Relaxed structures from a DFT study of AlClI adsorbed on Al/Ir-terminated IrAl(110)

They can include metastable forms and reference structures, such as a clean host or a free molecule. Learned potentials proposed many of the starting structures, and made any amorphous part.

A slab (Al33ClIIr32), relaxed in rev-vdW-DF2 with the first 32 atoms held:
67
Lattice="10.4141 0 0 -3.4714 9.8185 0 0 0 25" pbc="T T F"
Ir 0.868 1.227 6
Al 3.471 1.227 6
Ir 6.075 1.227 6
Al 8.678 1.227 6
Al 0 3.682 6
Ir 2.603 3.682 6
Al 5.207 3.682 6
Ir 7.81 3.682 6
Ir -0.868 6.136 6
Al 1.736 6.136 6
Ir 4.339 6.136 6
Al 6.943 6.136 6
Al -1.736 8.591 6
Ir 0.868 8.591 6
Al 3.471 8.591 6
Ir 6.075 8.591 6
Al 0 0 8.126
Ir 2.603 0 8.126
Al 5.207 0 8.126
Ir 7.81 0 8.126
Ir -0.868 2.455 8.126
Al 1.736 2.455 8.126
Ir 4.339 2.455 8.126
Al 6.943 2.455 8.126
Al -1.736 4.909 8.126
Ir 0.868 4.909 8.126
Al 3.471 4.909 8.126
Ir 6.075 4.909 8.126
Ir -2.603 7.364 8.126
Al 0 7.364 8.126
Ir 2.603 7.364 8.126
Al 5.207 7.364 8.126
Ir 0.871 1.226 10.193
Ir 6.075 1.225 10.198
Ir 2.602 3.681 10.198
Ir 7.781 3.697 10.21
Ir 4.363 6.114 10.21
Ir -0.89 6.156 10.217
Ir 0.866 8.594 10.193
Ir 6.101 8.576 10.217
Al 3.473 1.23 10.263
Al 8.678 1.23 10.267
Al -0.003 3.683 10.275
Al 5.19 3.658 10.277
Al 1.739 6.137 10.267
Al 6.949 6.146 10.298
Al -1.725 8.605 10.297
Al 3.474 8.588 10.275
Ir 2.633 0.041 12.281
Ir 7.822 0.007 12.274
Ir 4.32 2.427 12.283
Ir 9.543 2.446 12.273
Ir 0.871 4.922 12.274
Ir 2.597 7.358 12.273
Ir 6.071 4.903 12.365
Ir -2.593 7.379 12.378
Al 0.011 0.033 12.481
Al 6.941 2.444 12.509
Al 1.722 2.474 12.545
Al -1.713 4.87 12.452
Al 3.462 4.903 12.509
Al 0.028 7.384 12.48
Al 5.162 7.371 12.454
Al 1.758 9.812 12.545
Al 6.249 5.143 14.696
I 7.766 7.293 15.174
Cl 5.665 4.299 16.536

A slab (Al33ClIIr32), relaxed in rev-vdW-DF2 with the first 32 atoms held:
67
Lattice="10.4141 0 0 -3.4714 9.8185 0 0 0 25" pbc="T T F"
Ir 0.868 1.227 6
Al 3.471 1.227 6
Ir 6.075 1.227 6
Al 8.678 1.227 6
Al 0 3.682 6
Ir 2.603 3.682 6
Al 5.207 3.682 6
Ir 7.81 3.682 6
Ir -0.868 6.136 6
Al 1.736 6.136 6
Ir 4.339 6.136 6
Al 6.943 6.136 6
Al -1.736 8.591 6
Ir 0.868 8.591 6
Al 3.471 8.591 6
Ir 6.075 8.591 6
Al 0 0 8.126
Ir 2.603 0 8.126
Al 5.207 0 8.126
Ir 7.81 0 8.126
Ir -0.868 2.455 8.126
Al 1.736 2.455 8.126
Ir 4.339 2.455 8.126
Al 6.943 2.455 8.126
Al -1.736 4.909 8.126
Ir 0.868 4.909 8.126
Al 3.471 4.909 8.126
Ir 6.075 4.909 8.126
Ir -2.603 7.364 8.126
Al 0 7.364 8.126
Ir 2.603 7.364 8.126
Al 5.207 7.364 8.126
Ir 0.892 1.205 10.21
Ir 6.052 1.247 10.217
Ir 2.629 3.667 10.217
Ir 7.809 3.685 10.193
Ir -0.868 6.134 10.198
Ir 4.342 6.136 10.193
Ir 0.838 8.606 10.21
Ir 6.073 8.59 10.198
Al 3.478 1.236 10.298
Al 8.681 1.228 10.267
Al 0.002 3.679 10.275
Al 5.217 3.696 10.296
Al 1.735 6.14 10.267
Al 6.944 6.139 10.263
Al -1.753 8.567 10.277
Al 3.468 8.592 10.275
Ir 7.814 0.013 12.274
Ir 9.539 2.449 12.273
Ir 0.878 4.917 12.274
Ir 6.104 4.951 12.281
Ir 7.791 7.337 12.283
Ir 2.6 7.355 12.273
Ir 4.35 2.47 12.378
Ir -0.872 9.813 12.365
Al 1.69 2.462 12.453
Al 6.97 2.476 12.48
Al -1.713 4.903 12.544
Al 3.482 4.942 12.48
Al -0.002 7.354 12.509
Al 5.193 7.383 12.544
Al 1.758 9.779 12.453
Al 6.933 9.813 12.509
Al 2.776 0.237 14.696
I 4.288 2.39 15.174
Cl -1.278 9.211 16.536

A slab (Al33ClIIr32), relaxed in rev-vdW-DF2 with the first 32 atoms held:
67
Lattice="10.4141 0 0 -3.4714 9.8185 0 0 0 25" pbc="T T F"
Ir 0.868 1.227 6
Al 3.471 1.227 6
Ir 6.075 1.227 6
Al 8.678 1.227 6
Al 0 3.682 6
Ir 2.603 3.682 6
Al 5.207 3.682 6
Ir 7.81 3.682 6
Ir -0.868 6.136 6
Al 1.736 6.136 6
Ir 4.339 6.136 6
Al 6.943 6.136 6
Al -1.736 8.591 6
Ir 0.868 8.591 6
Al 3.471 8.591 6
Ir 6.075 8.591 6
Al 0 0 8.126
Ir 2.603 0 8.126
Al 5.207 0 8.126
Ir 7.81 0 8.126
Ir -0.868 2.455 8.126
Al 1.736 2.455 8.126
Ir 4.339 2.455 8.126
Al 6.943 2.455 8.126
Al -1.736 4.909 8.126
Ir 0.868 4.909 8.126
Al 3.471 4.909 8.126
Ir 6.075 4.909 8.126
Ir -2.603 7.364 8.126
Al 0 7.364 8.126
Ir 2.603 7.364 8.126
Al 5.207 7.364 8.126
Ir 0.868 1.228 10.191
Ir 6.07 1.228 10.205
Ir 2.593 3.673 10.192
Ir 7.769 3.711 10.216
Ir -0.87 6.141 10.204
Ir 4.343 6.134 10.216
Ir 0.904 8.566 10.223
Ir 6.079 8.603 10.192
Al 3.469 1.214 10.276
Al 8.679 1.251 10.263
Al -0.023 3.673 10.262
Al 5.191 3.663 10.283
Al 1.732 6.128 10.29
Al 6.955 6.159 10.281
Al -1.724 8.598 10.274
Al 3.479 8.597 10.291
Ir 2.6 0.003 12.284
Ir 7.835 0.054 12.27
Ir 4.31 2.429 12.295
Ir 9.533 2.464 12.281
Ir 0.821 4.868 12.268
Ir -2.588 7.401 12.291
Al 3.421 4.866 12.375
Ir 6.054 4.924 12.357
Ir 2.577 7.381 12.358
Al 5.233 7.42 12.385
Al 5.201 0.013 12.514
Al 6.94 2.482 12.532
Al 8.649 4.902 12.535
Al -0.015 7.365 12.511
Al 0.018 0.041 12.56
Al 1.703 2.423 12.561
Al 5.49 5.248 14.617
I 3.253 6.882 15.002
Cl 6.054 4.771 16.588

A slab (Al33ClIIr32), relaxed in rev-vdW-DF2 with the first 32 atoms held:
67
Lattice="10.4141 0 0 -3.4714 9.8185 0 0 0 25" pbc="T T F"
Ir 0.868 1.227 6
Al 3.471 1.227 6
Ir 6.075 1.227 6
Al 8.678 1.227 6
Al 0 3.682 6
Ir 2.603 3.682 6
Al 5.207 3.682 6
Ir 7.81 3.682 6
Ir -0.868 6.136 6
Al 1.736 6.136 6
Ir 4.339 6.136 6
Al 6.943 6.136 6
Al -1.736 8.591 6
Ir 0.868 8.591 6
Al 3.471 8.591 6
Ir 6.075 8.591 6
Al 0 0 8.126
Ir 2.603 0 8.126
Al 5.207 0 8.126
Ir 7.81 0 8.126
Ir -0.868 2.455 8.126
Al 1.736 2.455 8.126
Ir 4.339 2.455 8.126
Al 6.943 2.455 8.126
Al -1.736 4.909 8.126
Ir 0.868 4.909 8.126
Al 3.471 4.909 8.126
Ir 6.075 4.909 8.126
Ir -2.603 7.364 8.126
Al 0 7.364 8.126
Ir 2.603 7.364 8.126
Al 5.207 7.364 8.126
Ir 0.87 1.224 10.192
Ir 6.051 1.24 10.216
Ir 2.623 3.664 10.216
Ir 7.789 3.704 10.207
Ir -0.866 6.137 10.199
Ir 4.367 6.123 10.207
Ir 0.864 8.592 10.192
Ir 6.074 8.593 10.2
Al 3.462 1.215 10.301
Al 8.678 1.229 10.277
Al -0.003 3.681 10.265
Al 5.2 3.672 10.291
Al 1.738 6.137 10.277
Al 6.957 6.157 10.282
Al -1.738 8.589 10.262
Al 3.472 8.588 10.265
Ir -0.854 2.464 12.271
Ir 0.86 4.893 12.276
Ir -2.586 7.389 12.283
Ir 2.607 7.38 12.271
Ir -0.898 9.776 12.283
Ir 4.326 9.806 12.276
Ir 4.334 2.447 12.365
Al 7.002 2.444 12.443
Ir 6.063 4.893 12.363
Al 3.441 4.962 12.443
Al 10.39 0.007 12.545
Al 1.713 2.426 12.49
Al -1.739 4.916 12.52
Al 0.015 7.344 12.545
Al 5.214 7.364 12.52
Al 1.716 9.788 12.49
Al 5.743 4.447 14.661
Cl 4.459 2.628 14.973
I 6.406 5.388 16.863

A slab (Al33ClIIr32), relaxed in rev-vdW-DF2 with the first 32 atoms held:
67
Lattice="10.4141 0 0 -3.4714 9.8185 0 0 0 25" pbc="T T F"
Ir 0.868 1.227 6
Al 3.471 1.227 6
Ir 6.075 1.227 6
Al 8.678 1.227 6
Al 0 3.682 6
Ir 2.603 3.682 6
Al 5.207 3.682 6
Ir 7.81 3.682 6
Ir -0.868 6.136 6
Al 1.736 6.136 6
Ir 4.339 6.136 6
Al 6.943 6.136 6
Al -1.736 8.591 6
Ir 0.868 8.591 6
Al 3.471 8.591 6
Ir 6.075 8.591 6
Al 0 0 8.126
Ir 2.603 0 8.126
Al 5.207 0 8.126
Ir 7.81 0 8.126
Ir -0.868 2.455 8.126
Al 1.736 2.455 8.126
Ir 4.339 2.455 8.126
Al 6.943 2.455 8.126
Al -1.736 4.909 8.126
Ir 0.868 4.909 8.126
Al 3.471 4.909 8.126
Ir 6.075 4.909 8.126
Ir -2.603 7.364 8.126
Al 0 7.364 8.126
Ir 2.603 7.364 8.126
Al 5.207 7.364 8.126
Ir 0.889 1.206 10.208
Ir 6.055 1.246 10.216
Ir 2.627 3.669 10.217
Ir 7.808 3.685 10.192
Ir -0.868 6.135 10.2
Ir 4.343 6.136 10.192
Ir 0.84 8.604 10.208
Ir 6.072 8.591 10.2
Al 3.478 1.238 10.292
Al 8.681 1.228 10.265
Al 0 3.68 10.277
Al 5.215 3.695 10.301
Al 1.735 6.14 10.265
Al 6.944 6.14 10.262
Al -1.751 8.571 10.282
Al 3.469 8.591 10.277
Ir 7.817 0.018 12.275
Ir 9.531 2.447 12.271
Ir 0.88 4.923 12.276
Ir 6.104 4.953 12.282
Ir 2.599 7.349 12.271
Ir 7.792 7.34 12.283
Ir 2.613 0.019 12.364
Al 1.674 2.467 12.444
Ir 4.342 2.464 12.366
Al 1.764 9.768 12.442
Al 6.964 2.484 12.489
Al -1.713 4.904 12.545
Al 3.489 4.942 12.49
Al -0.008 7.365 12.52
Al 5.191 7.385 12.544
Al -3.47 9.814 12.521
Al 2.934 0.466 14.66
Cl 4.221 2.284 14.97
I -1.183 9.342 16.868

A slab (Al33ClIIr32), relaxed in rev-vdW-DF2 with the first 32 atoms held:
67
Lattice="10.4141 0 0 -3.4714 9.8185 0 0 0 25" pbc="T T F"
Ir 0.868 1.227 6
Al 3.471 1.227 6
Ir 6.075 1.227 6
Al 8.678 1.227 6
Al 0 3.682 6
Ir 2.603 3.682 6
Al 5.207 3.682 6
Ir 7.81 3.682 6
Ir -0.868 6.136 6
Al 1.736 6.136 6
Ir 4.339 6.136 6
Al 6.943 6.136 6
Al -1.736 8.591 6
Ir 0.868 8.591 6
Al 3.471 8.591 6
Ir 6.075 8.591 6
Al 0 0 8.126
Ir 2.603 0 8.126
Al 5.207 0 8.126
Ir 7.81 0 8.126
Ir -0.868 2.455 8.126
Al 1.736 2.455 8.126
Ir 4.339 2.455 8.126
Al 6.943 2.455 8.126
Al -1.736 4.909 8.126
Ir 0.868 4.909 8.126
Al 3.471 4.909 8.126
Ir 6.075 4.909 8.126
Ir -2.603 7.364 8.126
Al 0 7.364 8.126
Ir 2.603 7.364 8.126
Al 5.207 7.364 8.126
Ir 0.894 1.211 10.211
Ir 6.05 1.248 10.232
Ir 2.632 3.665 10.232
Ir 7.789 3.698 10.205
Ir -0.874 6.14 10.203
Ir 4.362 6.121 10.205
Ir 0.845 8.61 10.211
Ir 6.08 8.586 10.203
Al 3.475 1.232 10.315
Al 8.691 1.227 10.265
Al -0.007 3.681 10.261
Al 5.204 3.677 10.27
Al 1.731 6.148 10.265
Al 6.949 6.144 10.281
Al -1.75 8.571 10.253
Al 3.474 8.584 10.261
Ir -0.87 2.462 12.265
Ir 0.848 4.926 12.27
Ir 6.046 4.861 12.323
Ir -2.595 7.375 12.29
Ir 2.613 7.363 12.265
Ir -0.882 9.795 12.347
Ir 4.364 9.804 12.27
Al 1.665 2.491 12.441
Al 1.795 9.763 12.441
Al 0 0.024 12.549
Al 7.02 2.404 12.456
Ir 4.341 2.451 12.486
Al -1.73 4.906 12.497
Al 3.399 4.964 12.455
Al 0.025 7.37 12.549
Al 5.204 7.366 12.495
Al 3.318 1.005 14.337
I 5.318 3.873 14.768
Cl 3.365 1.075 16.438
